Relaxed surfaces of NbTaAg2S4 (P-6m2)

Miller indices refer to the conventional cell with roughly a = 3.4 Å, c = 15.9 Å. A slab's termination, or an adsorbate's site, needn't be the most stable one. Unless it was free, the lattice is the bulk crystal's, which may come from another functional.

A (0001) slab (4 Ag, 2 Nb, 8 S and 2 Ta atoms), relaxed in r2SCAN with the first 6 atoms held:
16
Lattice="3.3358 0 0 0 5.7778 0 0 0 28.2748" pbc="T T F"
Ag 0 0 12.938
Ag 1.668 2.889 12.938
S 0 0 15.332
S 1.668 2.889 15.332
Nb 0 1.926 16.882
Nb 1.668 4.815 16.882
S 1.668 2.88 7.476
S 0 5.769 7.475
Ta 1.668 0.953 8.994
Ta 0 3.843 8.994
S 1.668 2.88 10.549
S 0 5.77 10.549
S 0 0.011 18.428
S 1.668 2.868 18.432
Ag 1.668 3.328 20.93
Ag 0 5.517 20.969

A (0001) slab (4 Ag, 2 Nb, 8 S and 2 Ta atoms), relaxed in r2SCAN with the first 6 atoms held:
16
Lattice="3.3358 0 0 0 5.7778 0 0 0 28.2818" pbc="T T F"
Ag 0 0 12.943
Ag 1.668 2.889 12.943
S 0 0 15.343
S 1.668 2.889 15.343
Ta 1.668 0.963 16.888
Ta 0 3.852 16.888
S 0 0.011 7.474
S 1.668 2.9 7.475
Nb 0 1.937 9.001
Nb 1.668 4.826 9
S 0 0.01 10.561
S 1.668 2.9 10.56
S 0 0.019 18.427
S 1.668 2.88 18.425
Ag 1.668 3.171 20.985
Ag 0 5.357 20.958

A (0001) slab (8 Ag, 4 Nb, 16 S and 4 Ta atoms), relaxed in r2SCAN with the first 12 atoms held:
32
Lattice="3.3358 0 0 0 11.5556 0 0 0 28.2748" pbc="T T F"
Ag 0 0 12.938
Ag 1.668 2.889 12.938
Ag 0 5.778 12.938
Ag 1.668 8.667 12.938
S 0 0 15.332
S 1.668 2.889 15.332
S 0 5.778 15.332
S 1.668 8.667 15.332
Nb 0 1.926 16.882
Nb 1.668 4.815 16.882
Nb 0 7.704 16.882
Nb 1.668 10.593 16.882
S 0 -0.001 7.473
S 1.668 2.888 7.475
S 0 5.778 7.475
S 1.668 8.667 7.474
Ta 1.668 0.961 8.992
Ta 0 3.852 8.993
Ta 1.668 6.741 8.993
Ta 0 9.629 8.993
S 0 -0.001 10.546
S 1.668 2.887 10.547
S 0 5.779 10.548
S 1.668 8.666 10.548
S 0 0.012 18.45
S 1.668 2.886 18.44
S 0 5.782 18.437
S 1.668 8.674 18.443
Ag 1.668 11.525 20.54
Ag 0 4.933 20.801
Ag 1.668 2.764 21.055
Ag 0 1.08 22.427
